Relaxed crystal structures

Na2CoP2O7 (P-421m), relaxed in r2SCAN+U+rVV10:
{"group": "P-42_1m", "cell": {"a": 7.758, "c": 4.987}, "sites": [["Na", "4e", 0.1679, 0.6679, 0.4953], ["Co", "2a", 0, 0, 0], ["P", "4e", 0.361, 0.861, 0.0782], ["O", "2c", 0, 0.5, 0.8102], ["O", "4e", 0.3593, 0.8593, 0.7785], ["O", "8f", 0.0795, 0.1948, 0.7835]]}

Co3Si4O10F2 (P-1), relaxed in r2SCAN+U+rVV10:
{"group": "P-1", "cell": {"a": 5.297, "b": 5.303, "c": 9.309, "alpha": 86.51, "beta": 96.52, "gamma": 120.06}, "sites": [["Co", "1a", 0, 0, 0], ["Co", "2i", 0.3309, 0.669, 0.0001], ["Si", "2i", 0.7231, -0.0045, 0.2965], ["Si", "2i", 0.0559, 0.6627, 0.2967], ["O", "2i", 0.0207, 0.6651, 0.1193], ["F", "2i", 0.3582, 0.3349, 0.1145], ["O", "2i", 0.6899, -0.003, 0.1191], ["O", "2i", 0.9088, 0.8369, 0.3534], ["O", "2i", 0.4006, 0.8206, 0.3529], ["O", "2i", 0.8922, 0.3285, 0.353]]}

Be2Co(BO3)2 (R-3), relaxed in r2SCAN+U+rVV10:
{"group": "R-3", "cell": {"a": 4.553, "c": 16.556}, "sites": [["Co", "3a", 0, 0, 0], ["Be", "6c", 0, 0, 0.2423], ["B", "6c", 0, 0, 0.4145], ["O", "18f", 0.3529, 0.3754, 0.0796]]}

CoB4O6F2 (P-3), relaxed in r2SCAN+U+rVV10:
{"group": "P-3", "cell": {"a": 4.387, "c": 7.006}, "sites": [["Co", "1a", 0, 0, 0], ["B", "2d", "1/3", "2/3", 0.2042], ["B", "2d", "2/3", "1/3", 0.2614], ["F", "2d", "2/3", "1/3", 0.4568], ["O", "6g", 0.3729, 0.3757, 0.188]]}

CoB2O3F(NO3) (R3), relaxed in r2SCAN+U+rVV10:
{"group": "R3", "cell": {"a": 4.442, "c": 20.453}, "sites": [["Co", "3a", 0, 0, 0], ["B", "3a", 0, 0, 0.4006], ["B", "3a", 0, 0, 0.7562], ["F", "3a", 0, 0, 0.8227], ["N", "3a", 0, 0, 0.6065], ["O", "9b", 0.3755, 0.38, 0.0643], ["O", "9b", 0.6482, 0.6049, 0.9404]]}

Co2B6O9F3(NO3) (P3), relaxed in r2SCAN+U+rVV10:
{"group": "P3", "cell": {"a": 4.41, "c": 14.09}, "sites": [["Co", "1a", 0, 0, 0], ["B", "1b", "1/3", "2/3", 0.1], ["B", "1c", "2/3", "1/3", 0.1313], ["F", "1c", "2/3", "1/3", 0.2279], ["O", "3d", 0.3734, 0.3771, 0.0947], ["B", "1c", "2/3", "1/3", 0.9003], ["B", "1b", "1/3", "2/3", 0.8711], ["F", "1b", "1/3", "2/3", 0.775], ["O", "3d", 0.6257, 0.6223, 0.9087], ["N", "1c", "2/3", "1/3", 0.4153], ["O", "3d", 0.6832, 0.0588, 0.4161], ["Co", "1b", "1/3", "2/3", 0.5045], ["O", "3d", 0.9585, 0.2882, 0.5975], ["B", "1a", 0, 0, 0.6023], ["B", "1c", "2/3", "1/3", 0.6338], ["F", "1c", "2/3", "1/3", 0.7311]]}

Co2B6O9F3(NO3) (R3), relaxed in r2SCAN+U+rVV10:
{"group": "R3", "cell": {"a": 4.41, "c": 42.621}, "sites": [["Co", "3a", 0, 0, 0], ["B", "3a", 0, 0, 0.3664], ["B", "3a", 0, 0, 0.7101], ["F", "3a", 0, 0, 0.742], ["O", "9b", 0.3734, 0.3771, 0.0312], ["B", "3a", 0, 0, 0.6344], ["B", "3a", 0, 0, 0.2905], ["F", "3a", 0, 0, 0.2589], ["O", "9b", 0.6254, 0.6218, 0.9698], ["N", "3a", 0, 0, 0.8041], ["O", "9b", 0.6506, 0.6081, 0.1376], ["Co", "3a", 0, 0, 0.1671], ["O", "9b", 0.3742, 0.3781, 0.1976], ["B", "3a", 0, 0, 0.5325], ["B", "3a", 0, 0, 0.8766], ["F", "3a", 0, 0, 0.9085]]}

CoAl3O4F4 (Pmm2), relaxed in r2SCAN+U+rVV10:
{"group": "Pmm2", "cell": {"a": 5.648, "b": 3.686, "c": 5.618}, "sites": [["Co", "1a", 0, 0, 0.138], ["Al", "1c", 0.5, 0, 0.1524], ["Al", "2f", 0.2489, 0.5, 0.8495], ["O", "2e", 0.2476, 0, 0.9104], ["O", "1b", 0, 0.5, 0.0767], ["O", "1d", 0.5, 0.5, 0.0826], ["F", "2e", 0.2572, 0, 0.3563], ["F", "1b", 0, 0.5, 0.6419], ["F", "1d", 0.5, 0.5, 0.6451]]}

Co2B6O9F3(NO3) (R-3), relaxed in r2SCAN+U+rVV10:
{"group": "R-3", "cell": {"a": 4.411, "c": 78.502}, "sites": [["F", "6c", 0, 0, 0.6705], ["B", "6c", 0, 0, 0.688], ["B", "6c", 0, 0, 0.3597], ["O", "18f", 0.3745, 0.3776, 0.0278], ["Co", "6c", 0, 0, 0.0445], ["O", "18f", 0.6255, 0.6224, 0.0612], ["B", "6c", 0, 0, 0.7293], ["B", "6c", 0, 0, 0.401], ["F", "6c", 0, 0, 0.4185], ["F", "6c", 0, 0, 0.7596], ["B", "6c", 0, 0, 0.7771], ["B", "6c", 0, 0, 0.449], ["O", "18f", 0.3748, 0.3782, 0.117], ["Co", "6c", 0, 0, 0.1333], ["O", "18f", 0.6524, 0.6091, 0.1496], ["N", "6c", 0, 0, 0.8164]]}

Co2B6O9F3(NO3) (P1), relaxed in r2SCAN+U+rVV10:
{"group": "P1", "cell": {"a": 4.399, "b": 4.405, "c": 14.189, "alpha": 87.43, "beta": 89.51, "gamma": 120.12}, "sites": [["Co", "1a", 0, 0, 0], ["B", "1a", 0.3204, 0.6453, 0.0989], ["B", "1a", 0.6496, 0.3073, 0.129], ["F", "1a", 0.6374, 0.2928, 0.2244], ["O", "1a", 0.3618, 0.3577, 0.0909], ["O", "1a", 0.6117, 0.9771, 0.0928], ["O", "1a", 0.9917, 0.607, 0.091], ["B", "1a", 0.6808, 0.3549, 0.8988], ["B", "1a", 0.3516, 0.6944, 0.8703], ["F", "1a", 0.3648, 0.7155, 0.7732], ["O", "1a", 0.64, 0.6435, 0.9061], ["O", "1a", 0.3897, 0.0225, 0.9065], ["O", "1a", 0.0101, 0.3934, 0.906], ["Co", "1a", 0.0723, 0.1194, 0.5109], ["O", "1a", 0.4369, 0.4878, 0.5969], ["O", "1a", 0.6758, 0.1064, 0.5913], ["O", "1a", 0.0603, 0.7341, 0.6015], ["B", "1a", 0.3895, 0.7717, 0.604], ["B", "1a", 0.7184, 0.4294, 0.6333], ["F", "1a", 0.6955, 0.3855, 0.7293], ["O", "1a", 0.1617, 0.5842, 0.4337], ["O", "1a", 0.1071, 0.1292, 0.3701], ["N", "1a", 0.186, 0.4523, 0.3565], ["O", "1a", 0.2776, 0.6143, 0.2824]]}

Co2B6O9ClF2(NO3) (P3), relaxed in r2SCAN+U+rVV10:
{"group": "P3", "cell": {"a": 4.406, "c": 14.782}, "sites": [["Co", "1a", 0, 0, 0], ["B", "1b", "1/3", "2/3", 0.0956], ["B", "1c", "2/3", "1/3", 0.1255], ["Cl", "1c", "2/3", "1/3", 0.2485], ["O", "3d", 0.3749, 0.3778, 0.0896], ["B", "1c", "2/3", "1/3", 0.9064], ["B", "1b", "1/3", "2/3", 0.8767], ["F", "1b", "1/3", "2/3", 0.7852], ["O", "3d", 0.6254, 0.622, 0.9125], ["N", "1a", 0, 0, 0.4373], ["O", "3d", 0.0173, 0.7257, 0.4381], ["Co", "1c", "2/3", "1/3", 0.5229], ["O", "3d", 0.293, 0.956, 0.6113], ["B", "1b", "1/3", "2/3", 0.617], ["B", "1a", 0, 0, 0.6464], ["F", "1a", 0, 0, 0.7386]]}

Co2B6O9ClF2(NO3) (R3), relaxed in r2SCAN+U+rVV10:
{"group": "R3", "cell": {"a": 4.406, "c": 44.15}, "sites": [["Co", "3a", 0, 0, 0], ["B", "3a", 0, 0, 0.3654], ["B", "3a", 0, 0, 0.7086], ["Cl", "3a", 0, 0, 0.7499], ["O", "9b", 0.3748, 0.3777, 0.0301], ["B", "3a", 0, 0, 0.6346], ["B", "3a", 0, 0, 0.2923], ["F", "3a", 0, 0, 0.2614], ["O", "9b", 0.6257, 0.6226, 0.9707], ["N", "3a", 0, 0, 0.48], ["O", "9b", 0.6486, 0.6073, 0.8137], ["Co", "3a", 0, 0, 0.8418], ["O", "9b", 0.3741, 0.3774, 0.8716], ["B", "3a", 0, 0, 0.2071], ["B", "3a", 0, 0, 0.5498], ["F", "3a", 0, 0, 0.581]]}

Co2B6O9ClF2(NO3) (R-3), relaxed in r2SCAN+U+rVV10:
{"group": "R-3", "cell": {"a": 4.406, "c": 87.559}, "sites": [["Cl", "6c", 0, 0, 0.6819], ["B", "6c", 0, 0, 0.7026], ["B", "6c", 0, 0, 0.3744], ["O", "18f", 0.3751, 0.378, 0.0421], ["Co", "6c", 0, 0, 0.057], ["O", "18f", 0.6259, 0.6228, 0.072], ["B", "6c", 0, 0, 0.74], ["B", "6c", 0, 0, 0.4112], ["F", "6c", 0, 0, 0.4269], ["F", "6c", 0, 0, 0.7672], ["B", "6c", 0, 0, 0.7828], ["B", "6c", 0, 0, 0.4542], ["O", "18f", 0.3745, 0.3778, 0.1221], ["Co", "6c", 0, 0, 0.1368], ["O", "18f", 0.6521, 0.6093, 0.1514], ["N", "6c", 0, 0, 0.8181]]}

Co2B6O9ClF2(NO3) (P3), relaxed in r2SCAN+U+rVV10:
{"group": "P3", "cell": {"a": 4.406, "c": 15.069}, "sites": [["Co", "1a", 0, 0, 0], ["B", "1b", "1/3", "2/3", 0.094], ["B", "1c", "2/3", "1/3", 0.1229], ["Cl", "1c", "2/3", "1/3", 0.2439], ["O", "3d", 0.3749, 0.3777, 0.0882], ["B", "1c", "2/3", "1/3", 0.9059], ["B", "1b", "1/3", "2/3", 0.8797], ["F", "1b", "1/3", "2/3", 0.7894], ["O", "3d", 0.6257, 0.6226, 0.9142], ["N", "1c", "2/3", "1/3", 0.4533], ["O", "3d", 0.6495, 0.6078, 0.454], ["Co", "1a", 0, 0, 0.5366], ["O", "3d", 0.3741, 0.3774, 0.6239], ["B", "1b", "1/3", "2/3", 0.63], ["B", "1c", "2/3", "1/3", 0.6576], ["F", "1c", "2/3", "1/3", 0.749]]}

Mg2B6O9ClF2(NO3) (P3), no spin, relaxed in r2SCAN+U+rVV10:
{"group": "P3", "cell": {"a": 4.4, "c": 15.062}, "sites": [["Mg", "1a", 0, 0, 0], ["B", "1b", "1/3", "2/3", 0.0939], ["B", "1c", "2/3", "1/3", 0.1226], ["Cl", "1c", "2/3", "1/3", 0.2435], ["O", "3d", 0.3736, 0.3766, 0.0875], ["B", "1c", "2/3", "1/3", 0.9059], ["B", "1b", "1/3", "2/3", 0.8801], ["F", "1b", "1/3", "2/3", 0.7897], ["O", "3d", 0.6269, 0.6237, 0.9147], ["N", "1c", "2/3", "1/3", 0.454], ["O", "3d", 0.6617, 0.6138, 0.4546], ["Mg", "1a", 0, 0, 0.5384], ["O", "3d", 0.3734, 0.3764, 0.6243], ["B", "1b", "1/3", "2/3", 0.631], ["B", "1c", "2/3", "1/3", 0.6582], ["F", "1c", "2/3", "1/3", 0.7496]]}
